Relaxed structures: R-3m LiPb(11-20) on Fd-3m LaMg2(110)

3 cells of LiPb(11-20) on 1 of LaMg2(110), with [0001] along [1-10]; the film is strained by +1.7% and +1.3% in the plane and −1.5% along its normal. The learned potential PET-MAD placed the film on the substrate, for up to three pairs of terminations. DFT then relaxed up to 6 Å on each side of the interface, with the rest of the substrate held and the rest of the film rigid, and the same atoms of each slab alone.

The interface (8 La, 15 Li, 16 Mg and 15 Pb atoms), relaxed in r2SCAN+rVV10:
54
Lattice="6.1934 0 0 0 8.7588 0 0 0 38.4" pbc="T T F"
Mg 6.19 3.425 7.654
Mg 3.099 7.51 7.65
Mg 1.542 1.086 9.099
Mg 4.64 1.092 9.104
La 3.087 4.386 9.133
La 0.006 6.554 9.132
Mg 0 3.299 10.649
Mg 3.097 7.641 10.646
La 3.098 2.196 12.156
Mg 1.55 5.472 12.18
Mg 4.645 5.475 12.18
La 6.188 8.752 12.161
Mg 0 3.26 13.734
Mg 3.088 7.683 13.734
Mg 1.542 1.09 15.288
Mg 4.638 1.09 15.283
La 3.101 4.414 15.273
La 6.175 6.525 15.27
Mg 6.192 3.254 16.821
Mg 3.079 7.679 16.82
Mg 1.536 5.466 18.277
Mg 4.632 5.465 18.341
La 3.148 2.177 18.388
La 6.118 8.753 18.391
Pb 0.209 3.384 19.929
Pb 2.863 7.548 19.924
Li 3.376 4.416 21.063
Li 5.825 6.498 21.073
Pb 4.625 1.083 21.25
Li 1.523 1.075 21.339
Li 5.833 2.645 23.43
Li 3.39 8.219 23.399
Pb 2.684 2.545 23.507
Li 1.505 5.434 23.507
Pb 4.604 5.435 23.54
Pb 0.35 8.335 23.5
Li 1.522 1.052 25.908
Pb 4.619 1.052 25.908
Pb 0.49 3.971 25.908
Li 3.587 3.971 25.908
Pb 2.554 6.891 25.908
Li 5.651 6.891 25.908
Li 5.646 2.518 28.32
Li 1.517 5.438 28.32
Li 3.582 8.357 28.32
Pb 2.548 2.515 28.404
Pb 4.612 5.435 28.404
Pb 0.483 8.354 28.404
Li 1.518 1.058 30.816
Pb 4.614 1.061 30.819
Pb 0.485 3.981 30.819
Li 3.583 3.978 30.816
Pb 2.55 6.9 30.819
Li 5.647 6.897 30.816

The slab of Fd-3m LaMg2(110) alone (8 La and 16 Mg atoms), relaxed in r2SCAN+rVV10:
24
Lattice="6.1934 0 0 0 8.7588 0 0 0 24" pbc="T T F"
Mg 6.19 3.425 6.745
Mg 3.099 7.51 6.741
Mg 1.542 1.086 8.19
Mg 4.64 1.092 8.195
La 3.087 4.386 8.224
La 0.006 6.554 8.223
Mg 0 3.299 9.74
Mg 3.097 7.641 9.736
La 3.098 2.196 11.247
Mg 1.55 5.472 11.271
Mg 4.645 5.475 11.271
La 6.188 8.752 11.252
Mg 6.193 3.29 12.82
Mg 3.094 7.659 12.818
Mg 1.548 1.095 14.317
Mg 4.643 1.095 14.317
La 3.096 4.33 14.4
La 6.192 6.615 14.397
Mg 6.193 3.225 15.942
Mg 3.094 7.723 15.939
La 3.097 2.307 17.191
La 6.19 8.637 17.184
Mg 1.546 5.474 17.303
Mg 4.642 5.475 17.302

The strained slab of R-3m LiPb(11-20) alone (15 Li and 15 Pb atoms), relaxed in r2SCAN+rVV10:
30
Lattice="6.1934 0 0 0 8.7588 0 0 0 23.04" pbc="T T F"
Pb 4.709 0.947 6.598
Li 1.605 0.95 6.622
Pb 0.557 3.85 6.599
Li 3.642 3.864 6.642
Pb 2.617 6.788 6.607
Li 5.71 6.761 6.643
Pb 0.299 8.43 9.046
Pb 2.34 2.591 9.06
Li 5.412 2.613 9.104
Li 1.276 5.529 9.101
Pb 4.398 5.518 9.066
Li 3.369 8.462 9.097
Li 1.493 1.02 11.53
Pb 4.59 1.02 11.53
Pb 0.461 3.94 11.53
Li 3.558 3.94 11.53
Pb 2.526 6.86 11.53
Li 5.622 6.86 11.53
Li 5.618 2.487 13.942
Li 1.489 5.407 13.942
Li 3.553 8.326 13.942
Pb 2.519 2.484 14.026
Pb 4.584 5.404 14.026
Pb 0.455 8.323 14.026
Li 1.49 1.027 16.438
Pb 4.585 1.03 16.442
Pb 0.456 3.949 16.442
Li 3.554 3.946 16.438
Pb 2.521 6.869 16.442
Li 5.619 6.866 16.438

The interface (8 La, 15 Li, 16 Mg and 15 Pb atoms), relaxed in r2SCAN+rVV10:
54
Lattice="6.1934 0 0 0 8.7588 0 0 0 35.84" pbc="T T F"
Mg 1.547 5.476 6.945
Mg 4.639 5.47 6.943
La 3.1 2.269 7.048
La 6.189 8.668 7.053
Mg 0.001 3.209 8.271
Mg 3.098 7.732 8.276
La 3.093 4.299 9.791
La 6.19 6.649 9.786
Mg 1.549 1.097 9.909
Mg 4.648 1.092 9.909
Mg 0 3.285 11.377
Mg 3.097 7.664 11.377
Mg 1.546 5.477 12.882
Mg 4.643 5.476 12.87
La 6.188 0.078 12.963
La 3.098 2.118 12.955
Mg 0.011 3.279 14.441
Mg 3.079 7.68 14.439
La 3.215 4.313 15.942
La 6.069 6.65 15.935
Mg 1.545 1.102 16.043
Mg 4.642 1.102 16.329
Mg 0.191 3.601 17.328
Mg 2.897 7.365 17.325
Pb 2.647 2.464 18.744
Pb 0.432 8.498 18.741
Pb 4.638 5.482 19.029
Li 1.541 5.488 19.244
Li 5.463 2.318 19.579
Li 3.803 8.64 19.584
Li 1.536 1.1 21.404
Li 3.568 3.998 21.508
Li 5.701 6.965 21.509
Pb 0.493 4.034 21.634
Pb 2.581 6.928 21.64
Pb 4.633 1.103 21.901
Pb 2.569 2.562 24.047
Li 5.666 2.562 24.047
Li 1.537 5.482 24.047
Pb 4.634 5.482 24.047
Pb 0.505 8.401 24.047
Li 3.601 8.401 24.047
Li 1.532 1.109 26.459
Pb 4.627 1.106 26.542
Pb 0.498 4.026 26.542
Li 3.597 4.029 26.459
Pb 2.563 6.945 26.542
Li 5.661 6.948 26.459
Pb 2.564 2.571 28.958
Li 5.662 2.568 28.954
Li 1.533 5.488 28.954
Pb 4.629 5.491 28.958
Pb 0.5 8.411 28.958
Li 3.598 8.408 28.954

The slab of Fd-3m LaMg2(110) alone (8 La and 16 Mg atoms), relaxed in r2SCAN+rVV10:
24
Lattice="6.1934 0 0 0 8.7588 0 0 0 24" pbc="T T F"
Mg 4.639 5.47 6.749
Mg 1.547 5.476 6.751
La 3.1 2.269 6.854
La 6.189 8.668 6.859
Mg 0.001 3.209 8.077
Mg 3.098 7.732 8.082
La 3.093 4.299 9.597
La 6.19 6.649 9.593
Mg 1.549 1.097 9.715
Mg 4.648 1.092 9.716
Mg 0 3.285 11.184
Mg 3.097 7.664 11.184
Mg 1.549 5.477 12.703
Mg 4.646 5.477 12.702
La 0.004 0.039 12.796
La 3.098 2.155 12.784
Mg 0.003 3.288 14.27
Mg 3.098 7.669 14.271
La 3.102 4.387 15.727
La 0.002 6.572 15.721
Mg 1.553 1.099 15.869
Mg 4.648 1.1 15.869
Mg 0.006 3.453 17.296
Mg 3.1 7.506 17.299

The interface (8 La, 15 Li, 16 Mg and 15 Pb atoms), relaxed in r2SCAN+rVV10:
54
Lattice="6.1934 0 0 0 8.7588 0 0 0 38.4" pbc="T T F"
Mg 6.191 3.549 7.534
Mg 1.536 1.199 8.973
Mg 4.644 1.201 8.975
La 3.091 4.404 8.995
La 0.004 6.64 9.084
Mg 3.097 7.663 10.37
Mg 6.192 3.361 10.504
La 6.19 8.706 11.905
La 3.092 2.219 11.995
Mg 1.558 5.491 12.017
Mg 4.638 5.498 12.017
Mg 0 3.285 13.521
Mg 3.097 7.664 13.521
La 3.095 4.338 15.006
Mg 4.648 1.048 15.079
Mg 1.563 1.057 15.064
La 6.181 6.511 15.167
Mg 6.182 3.239 16.512
Mg 3.118 7.631 16.657
Mg 1.551 5.442 18.016
La 0.033 8.593 18.072
La 3.221 2.196 18.323
Mg 4.638 5.345 18.324
Pb 0.194 2.898 19.393
Mg 3.047 7.593 19.802
Pb 2.32 4.752 20.771
Li 6.189 6.582 21.129
Pb 4.9 0.683 21.197
Li 1.751 1.192 21.314
Li 4.704 3.627 21.457
Li 0.054 2.234 23.63
Pb 3.192 2.263 23.628
Li 2.143 5.187 23.58
Li 4.139 7.995 23.611
Pb 1.067 8.09 23.556
Pb 5.267 5.214 23.697
Li 2.065 0.834 26.013
Pb 5.162 0.834 26.013
Pb 1.033 3.754 26.013
Li 4.13 3.754 26.013
Li 0.001 6.673 26.013
Pb 3.098 6.673 26.013
Li 6.19 2.301 28.425
Li 2.061 5.221 28.425
Li 4.125 8.14 28.425
Pb 3.091 2.298 28.509
Pb 5.156 5.217 28.509
Pb 1.027 8.137 28.509
Li 2.062 0.841 30.921
Pb 5.157 0.844 30.925
Pb 1.028 3.763 30.925
Li 4.126 3.76 30.921
Pb 3.093 6.683 30.925
Li 6.191 6.68 30.921

The slab of Fd-3m LaMg2(110) alone (8 La and 16 Mg atoms), relaxed in r2SCAN+rVV10:
24
Lattice="6.1934 0 0 0 8.7588 0 0 0 25.6" pbc="T T F"
Mg 6.191 3.549 6.808
Mg 1.536 1.199 8.247
Mg 4.644 1.201 8.249
La 3.091 4.404 8.27
La 0.004 6.64 8.358
Mg 3.097 7.663 9.644
Mg 6.192 3.361 9.778
La 6.19 8.706 11.18
La 3.092 2.219 11.269
Mg 1.558 5.491 11.291
Mg 4.638 5.498 11.291
Mg 0 3.285 12.795
Mg 3.097 7.664 12.795
Mg 1.53 1.106 14.347
Mg 4.663 1.107 14.346
La 3.097 4.375 14.384
La 0.001 6.587 14.41
Mg 3.097 7.719 15.855
Mg 0 3.287 15.951
La 3.098 2.206 17.288
La 6.193 0.014 17.417
Mg 1.548 5.504 17.422
Mg 4.647 5.505 17.421
Mg 3.096 7.79 18.858
